Relaxed surfaces of AgAuK4 (I422)

Miller indices refer to the conventional cell with roughly a = 8.4 Å, c = 5.9 Å. A slab's termination, or an adsorbate's site, needn't be the most stable one. Unless it was free, the lattice is the bulk crystal's, which may come from another functional.

A (332) slab (7 Ag, 7 Au and 28 K atoms), relaxed in PBEsol with the first 18 atoms held:
42
Lattice="10.6372 0 0 0 12.3216 0 0 0 25.702" pbc="T T F"
K 4.095 3.08 11.128
Au 2.356 0 11.177
K 7.675 0.967 11.177
K 0.618 3.08 11.226
K 7.675 5.194 11.177
Ag 2.356 6.161 11.177
K 1.738 9.241 12.802
Ag 0 0 12.851
Au 0 6.161 12.851
K 5.319 7.128 12.851
K 8.899 9.241 12.9
K 5.319 11.355 12.851
Au 8.281 0 14.525
K 2.962 0.967 14.525
K 10.019 3.08 14.476
K 2.962 5.194 14.525
Ag 8.281 6.161 14.525
K 6.543 3.08 14.574
K 9.157 3.639 7.112
K 3.136 5.144 7.201
K 6.64 0.323 7.317
K 2.451 1.023 7.847
K 6.821 7.65 7.952
Ag 6.083 3.954 8.522
K 10.566 7.089 9.411
K 3.674 9.15 9.43
K 10.2 11.167 9.488
Au 4.683 5.923 9.829
Au 6.849 10.408 9.92
Ag 4.718 12.161 9.889
Au 3.789 10.408 15.782
Ag 5.919 12.161 15.813
Au 5.954 5.923 15.873
K 0.437 11.167 16.214
K 0.071 7.089 16.291
K 6.964 9.15 16.272
Ag 4.555 3.954 17.18
K 3.816 7.65 17.75
K 8.186 1.023 17.855
K 3.998 0.323 18.385
K 7.501 5.144 18.501
K 1.48 3.639 18.59

A (101) slab (3 Ag, 3 Au and 12 K atoms), relaxed in PBEsol with the first 6 atoms held:
18
Lattice="6.8052 0 0 1.2278 6.6935 0 0 0 28.3588" pbc="T T F"
K 3.403 4.78 12.597
Au 6.805 5.67 12.975
K 7.067 2.163 13.353
K 4.088 1.461 15.006
Ag 5.577 4.647 15.384
K 2.175 5.538 15.762
K 5.183 0.874 7.287
K 2.806 4.605 7.842
Au 1.373 1.152 8.648
K 6.679 3.746 10.023
Ag 0.045 0.02 10.746
K 3.621 0.903 10.844
K 0.679 2.706 17.536
Au 4.284 3.6 17.588
K 5.665 6.543 18.366
Ag 2.977 2.559 19.734
K 2.729 5.817 20.583
K 6.009 2.873 21.124

A (112) slab (5 Ag, 5 Au and 20 K atoms), relaxed in PBEsol with the first 8 atoms held:
30
Lattice="6.8052 0 0 0 12.3216 0 0 0 27.8225" pbc="T T F"
K 5.316 9.241 12.192
K 0.262 3.08 13.014
Au 5.577 0 13.911
Ag 5.577 6.161 13.911
K 2.175 7.128 13.911
K 2.175 11.355 13.911
K 4.088 3.08 14.809
K 5.839 9.241 15.63
K 2.613 2.965 7.155
K 5.038 6.946 8.032
K 5.184 11.733 7.985
Au 1.33 0.369 9.096
Ag 1.332 6.058 9.066
K 6.553 3.188 9.427
K 1.574 9.402 9.658
K 3.601 0.926 11.212
K 3.578 5.271 11.19
Au 6.797 6.166 11.441
Ag 0.01 0.008 11.453
Ag 4.34 0.008 16.369
Au 4.357 6.166 16.381
K 0.749 0.926 16.611
K 0.771 5.271 16.632
K 2.776 9.402 18.164
K 4.602 3.188 18.396
Au 3.02 0.369 18.727
Ag 3.017 6.058 18.756
K 6.117 6.946 19.79
K 5.971 11.733 19.838
K 1.737 2.965 20.667
